Relaxed structures from a DFT study of Cl at the coincidence interface of Mo(110) with O-terminated α-quartz SiO2(0001)

They can include metastable forms and reference structures, such as a clean host or a free molecule. Learned potentials proposed many of the starting structures, and made any amorphous part.

A slab (ClMo100O72Si30, net moment 3.5 μB), relaxed in r2SCAN with the first 35 atoms held:
203
Lattice="-5.4572 7.7176 0 -11.8239 -5.1451 0 0 0 35.64" pbc="T T F"
Si -12.531 -2.792 15.338
Si -7.523 -2.19 15.453
Si -14.877 1.474 15.468
Si -10.098 1.715 15.466
Si -5.642 1.717 15.479
Si -8.305 5.784 15.452
O -11.284 -2.181 16.149
O -13.486 1.748 16.289
O -7.02 1.66 16.337
O -9.639 5.588 16.342
O -8.462 -3.113 16.423
O -1.855 1.932 16.425
O -6.837 -1.115 16.478
O -10.925 0.724 16.47
O -9.459 2.805 16.505
O -16.039 1.476 16.639
O -4.506 1.902 16.625
O -7.241 6.363 16.605
Mo -7.851 2.904 17.947
Mo -13.236 3.101 17.922
Mo -7.103 0.399 17.982
Mo -1.542 0.508 18.017
Mo -12.432 0.595 17.952
Mo -11.426 -2.147 18.101
Mo -5.852 -2.061 18.081
Mo -5.995 5.548 18.121
Mo -8.857 -2.112 18.238
Mo -9.684 0.322 18.194
Mo -16.141 3.01 18.227
Mo -5.123 3.145 18.238
Mo -2.332 3.076 18.17
Mo -10.656 3.222 18.189
Mo -8.697 5.745 18.187
Mo -15.092 0.411 18.263
Mo -4.177 0.569 18.258
O -3.882 0.288 6.491
O -6.859 4.257 6.542
O -13.824 -0.551 6.609
O -9.395 -0.782 6.691
O -11.23 -4.001 6.814
O -12.015 2.923 6.922
O -3.334 3.765 7.004
O -8.005 1.274 7.316
O -9.919 -3.286 7.418
O -9.957 5.662 7.538
O -5.909 -2.203 7.774
Si -3.973 -0.497 7.882
Si -8.972 0.087 7.991
O -8.261 2.53 7.992
Si -6.904 3.515 7.964
Si -13.983 -1.159 8.094
Si -11.822 3.933 8.133
Si -10.668 -4.451 8.262
O -5.565 2.691 8.345
O -15.461 1.845 8.549
O -2.562 -0.824 8.641
O -13.084 -2.358 8.65
O -10.206 0.738 8.816
O -4.869 0.252 9.015
O -13.182 4.333 8.969
O -8.112 -0.751 9.072
O -10.794 3.3 9.224
O -7.204 4.45 9.261
O -14.233 -0.261 9.405
O -11.474 -4.1 9.622
Si -5.306 1.69 9.577
Si -7.911 5.78 9.808
Si -7.826 -2.081 9.921
Si -15.125 0.991 9.876
Si -10.449 1.889 9.912
Si -12.439 -2.867 10.034
O -9.357 5.406 10.408
O -6.64 1.543 10.455
O -4.191 2.334 10.564
O -4.632 5.591 10.606
O -6.487 -1.937 10.801
O -11.576 -1.733 10.807
O -11.697 1.452 10.847
O -14.294 1.87 10.945
O -9.184 2.037 10.906
O -9.027 -2.302 10.969
O -1.722 1.794 11.103
O -7.073 6.386 11.055
Si -5.056 -2.097 11.48
Si -7.753 1.778 11.565
Si -3.104 2.328 11.739
Si -5.654 6.102 11.741
Si -10.323 -1.904 11.81
Si -12.939 1.745 11.808
O -4.792 -0.741 12.314
O -16.9 2.284 12.415
O -2.978 3.819 12.371
O -7.728 0.448 12.498
O -7.442 3.041 12.531
O -10.474 4.389 12.546
O -12.764 3.137 12.632
O -10.126 -0.535 12.661
O -10.542 -3.061 12.905
O -13.062 0.551 12.897
O -3.478 1.389 12.996
O -5.821 5.046 12.953
Si -13.953 -0.615 13.542
Si -8.8 -0.183 13.512
Si -4.158 0.046 13.539
Si -11.521 3.65 13.52
Si -10.945 -4.451 13.559
Si -6.674 3.887 13.648
O -8.306 -1.535 14.227
O -13.036 -1.718 14.264
O -3.034 -0.808 14.324
O -10.913 2.357 14.258
O -15.162 2.642 14.402
O -5.639 2.991 14.503
O -12.146 -4.182 14.612
O -5.335 0.403 14.608
O -14.885 0.047 14.709
O -8.981 0.843 14.734
O -7.734 4.464 14.744
O -11.862 4.626 14.754
Mo -11.514 1.794 20.227
Mo -8.727 1.765 20.245
Mo -12.396 -3.367 20.339
Mo -9.654 -3.388 20.315
Mo -13.249 -0.812 20.319
Mo -10.595 -0.781 20.333
Mo -7.817 -0.831 20.335
Mo -5.134 -0.784 20.288
Mo -14.177 1.758 20.284
Mo -6.051 1.794 20.29
Mo -3.263 1.772 20.312
Mo -9.643 4.334 20.301
Mo -12.405 4.378 20.338
Mo -6.946 4.356 20.293
Mo -4.184 4.352 20.348
Mo -5.141 6.936 20.296
Mo -2.356 -0.796 20.373
Mo -8.759 -2.071 22.547
Mo -6.006 -2.098 22.539
Mo -15.106 0.49 22.546
Mo -9.67 0.498 22.516
Mo -6.935 0.485 22.534
Mo -5.112 3.049 22.546
Mo -13.283 3.06 22.535
Mo -10.552 3.052 22.531
Mo -7.846 3.059 22.536
Mo -8.753 5.643 22.533
Mo -11.471 -2.098 22.573
Mo -12.373 0.494 22.555
Mo -4.209 0.489 22.558
Mo -1.47 0.491 22.552
Mo -16.016 3.053 22.555
Mo -2.376 3.066 22.557
Mo -6.017 5.621 22.566
Mo -12.391 4.344 24.75
Mo -12.388 -3.367 24.794
Mo -9.646 -3.382 24.784
Mo -13.289 -0.791 24.788
Mo -10.558 -0.804 24.788
Mo -7.843 -0.796 24.76
Mo -5.114 -0.799 24.761
Mo -2.386 -0.796 24.793
Mo -14.202 1.771 24.777
Mo -11.471 1.766 24.776
Mo -8.743 1.768 24.763
Mo -6.026 1.777 24.759
Mo -3.287 1.777 24.778
Mo -9.659 4.335 24.775
Mo -4.19 4.339 24.783
Mo -6.93 4.351 24.754
Mo -5.103 6.925 24.77
Mo -11.463 -2.09 27.029
Mo -8.733 -2.109 26.996
Mo -6.017 -2.087 27.001
Mo -15.115 0.497 26.982
Mo -12.385 0.489 27.025
Mo -9.685 0.491 27.045
Mo -6.939 0.477 27
Mo -4.22 0.514 27.016
Mo -1.448 0.489 27.043
Mo -13.259 3.038 27.023
Mo -7.844 3.042 27.018
Mo -16.038 3.071 27.022
Mo -10.559 3.092 26.979
Mo -5.126 3.069 26.993
Mo -6.006 5.626 26.998
Mo -8.725 5.666 26.986
Mo -2.358 3.053 27.052
Mo -13.349 -0.742 29.05
Mo -9.608 -3.351 29.089
Mo -10.52 -0.869 29.057
Mo -7.787 -0.819 29.13
Mo -5.172 -0.803 29.118
Mo -2.42 -0.833 29.062
Mo -3.373 1.727 29.095
Mo -14.242 1.754 29.084
Mo -8.759 1.777 29.122
Mo -6.06 1.77 29.146
Mo -12.427 4.334 29.146
Mo -6.912 4.316 29.12
Mo -9.622 4.397 29.118
Mo -4.265 4.351 29.135
Mo -5.041 6.809 29.127
Cl -10.75 2.858 30.655

A slab (ClMo100O72Si30, net moment 3.5 μB), relaxed in r2SCAN with the first 35 atoms held:
203
Lattice="-5.4572 7.7176 0 -11.8239 -5.1451 0 0 0 35.64" pbc="T T F"
Si -12.531 -2.792 15.338
Si -7.523 -2.19 15.453
Si -14.877 1.474 15.468
Si -10.098 1.715 15.466
Si -5.642 1.717 15.479
Si -8.305 5.784 15.452
O -11.284 -2.181 16.149
O -13.486 1.748 16.289
O -7.02 1.66 16.337
O -9.639 5.588 16.342
O -8.462 -3.113 16.423
O -1.855 1.932 16.425
O -6.837 -1.115 16.478
O -10.925 0.724 16.47
O -9.459 2.805 16.505
O -16.039 1.476 16.639
O -4.506 1.902 16.625
O -7.241 6.363 16.605
Mo -7.851 2.904 17.947
Mo -13.236 3.101 17.922
Mo -7.103 0.399 17.982
Mo -1.542 0.508 18.017
Mo -12.432 0.595 17.952
Mo -11.426 -2.147 18.101
Mo -5.852 -2.061 18.081
Mo -5.995 5.548 18.121
Mo -8.857 -2.112 18.238
Mo -9.684 0.322 18.194
Mo -16.141 3.01 18.227
Mo -5.123 3.145 18.238
Mo -2.332 3.076 18.17
Mo -10.656 3.222 18.189
Mo -8.697 5.745 18.187
Mo -15.092 0.411 18.263
Mo -4.177 0.569 18.258
O -3.885 0.284 6.49
O -6.859 4.26 6.543
O -13.836 -0.562 6.606
O -9.391 -0.783 6.69
O -11.233 -4.002 6.814
O -12.019 2.92 6.923
O -3.344 3.756 7.011
O -8.005 1.274 7.314
O -9.922 -3.285 7.417
O -9.958 5.659 7.542
O -5.91 -2.205 7.769
Si -3.974 -0.5 7.883
Si -8.971 0.088 7.99
O -8.263 2.532 7.987
Si -6.904 3.515 7.963
Si -13.986 -1.163 8.094
Si -11.824 3.932 8.133
Si -10.668 -4.451 8.261
O -5.567 2.689 8.345
O -15.46 1.846 8.547
O -2.562 -0.825 8.64
O -13.084 -2.36 8.65
O -10.206 0.739 8.814
O -4.869 0.25 9.015
O -13.184 4.335 8.969
O -8.111 -0.748 9.073
O -10.797 3.3 9.225
O -7.203 4.45 9.262
O -14.231 -0.26 9.402
O -11.473 -4.1 9.623
Si -5.306 1.689 9.577
Si -7.91 5.78 9.808
Si -7.825 -2.079 9.921
Si -15.123 0.991 9.875
Si -10.449 1.889 9.911
Si -12.439 -2.868 10.034
O -9.354 5.405 10.41
O -6.637 1.542 10.458
O -4.188 2.334 10.56
O -4.63 5.591 10.605
O -6.485 -1.938 10.799
O -11.575 -1.733 10.807
O -11.695 1.45 10.848
O -14.291 1.871 10.943
O -9.182 2.037 10.903
O -9.025 -2.3 10.97
O -1.72 1.793 11.104
O -7.071 6.387 11.054
Si -5.055 -2.098 11.48
Si -7.753 1.778 11.565
Si -3.104 2.328 11.738
Si -5.652 6.101 11.74
Si -10.323 -1.904 11.811
Si -12.938 1.744 11.807
O -4.792 -0.742 12.314
O -16.898 2.283 12.415
O -2.978 3.819 12.37
O -7.73 0.447 12.497
O -7.443 3.04 12.532
O -10.474 4.388 12.547
O -12.764 3.137 12.631
O -10.128 -0.535 12.663
O -10.542 -3.061 12.904
O -13.062 0.551 12.896
O -3.48 1.389 12.995
O -5.82 5.044 12.951
Si -13.954 -0.615 13.542
Si -8.8 -0.184 13.512
Si -4.159 0.046 13.539
Si -11.521 3.65 13.52
Si -10.945 -4.451 13.559
Si -6.674 3.887 13.647
O -8.306 -1.535 14.227
O -13.037 -1.719 14.264
O -3.034 -0.808 14.324
O -10.913 2.357 14.258
O -15.162 2.643 14.403
O -5.639 2.991 14.503
O -12.146 -4.182 14.612
O -5.336 0.403 14.608
O -14.885 0.047 14.709
O -8.981 0.842 14.735
O -7.734 4.464 14.743
O -11.862 4.626 14.754
Mo -11.517 1.794 20.226
Mo -8.724 1.765 20.243
Mo -12.4 -3.368 20.339
Mo -9.657 -3.392 20.313
Mo -13.251 -0.813 20.316
Mo -10.595 -0.782 20.328
Mo -7.819 -0.83 20.331
Mo -5.131 -0.787 20.291
Mo -14.178 1.759 20.28
Mo -6.049 1.794 20.289
Mo -3.266 1.769 20.313
Mo -9.641 4.334 20.302
Mo -12.405 4.38 20.336
Mo -6.946 4.356 20.297
Mo -5.144 6.931 20.297
Mo -2.357 -0.797 20.373
Mo -4.182 4.351 20.351
Mo -8.761 -2.069 22.54
Mo -6.013 -2.098 22.528
Mo -15.11 0.487 22.549
Mo -12.375 0.496 22.541
Mo -9.671 0.497 22.513
Mo -6.93 0.478 22.538
Mo -5.111 3.047 22.55
Mo -16.02 3.054 22.549
Mo -13.288 3.057 22.535
Mo -10.548 3.058 22.517
Mo -7.838 3.053 22.535
Mo -8.758 5.642 22.544
Mo -11.477 -2.099 22.567
Mo -4.206 0.49 22.563
Mo -1.474 0.487 22.556
Mo -2.376 3.064 22.572
Mo -6.017 5.619 22.567
Mo -8.748 1.773 24.748
Mo -12.384 4.345 24.74
Mo -12.381 -3.379 24.8
Mo -9.66 -3.382 24.776
Mo -13.301 -0.816 24.787
Mo -10.563 -0.808 24.774
Mo -7.836 -0.798 24.75
Mo -5.101 -0.789 24.784
Mo -2.38 -0.79 24.792
Mo -14.213 1.77 24.766
Mo -11.483 1.758 24.757
Mo -6.015 1.78 24.769
Mo -3.297 1.775 24.801
Mo -9.664 4.341 24.752
Mo -4.198 4.339 24.793
Mo -6.928 4.35 24.765
Mo -5.105 6.921 24.784
Mo -11.509 -2.085 27.041
Mo -8.752 -2.101 27.006
Mo -6.018 -2.079 27.007
Mo -15.097 0.477 27.005
Mo -12.37 0.505 26.966
Mo -9.658 0.473 26.999
Mo -6.926 0.499 27.003
Mo -4.18 0.504 27.037
Mo -1.491 0.491 27.029
Mo -16.044 3.066 27.027
Mo -13.299 3.055 26.988
Mo -10.561 3.067 27.002
Mo -7.835 3.052 26.99
Mo -5.087 3.061 27.036
Mo -2.347 3.074 27.039
Mo -8.731 5.631 27.016
Mo -6.015 5.63 26.987
Mo -9.606 -3.342 29.086
Mo -2.402 -0.936 29.067
Mo -10.554 -0.757 29.084
Mo -7.82 -0.81 29.11
Mo -5.181 -0.842 29.091
Mo -14.156 1.774 29.103
Mo -11.504 1.79 29.097
Mo -8.716 1.758 29.13
Mo -6.084 1.755 29.104
Mo -12.41 4.349 29.134
Mo -9.654 4.29 29.119
Mo -6.956 4.324 29.136
Mo -5.062 6.814 29.105
Mo -13.271 -0.732 29.174
Mo -4.287 4.435 29.165
Cl -2.844 3.522 30.96
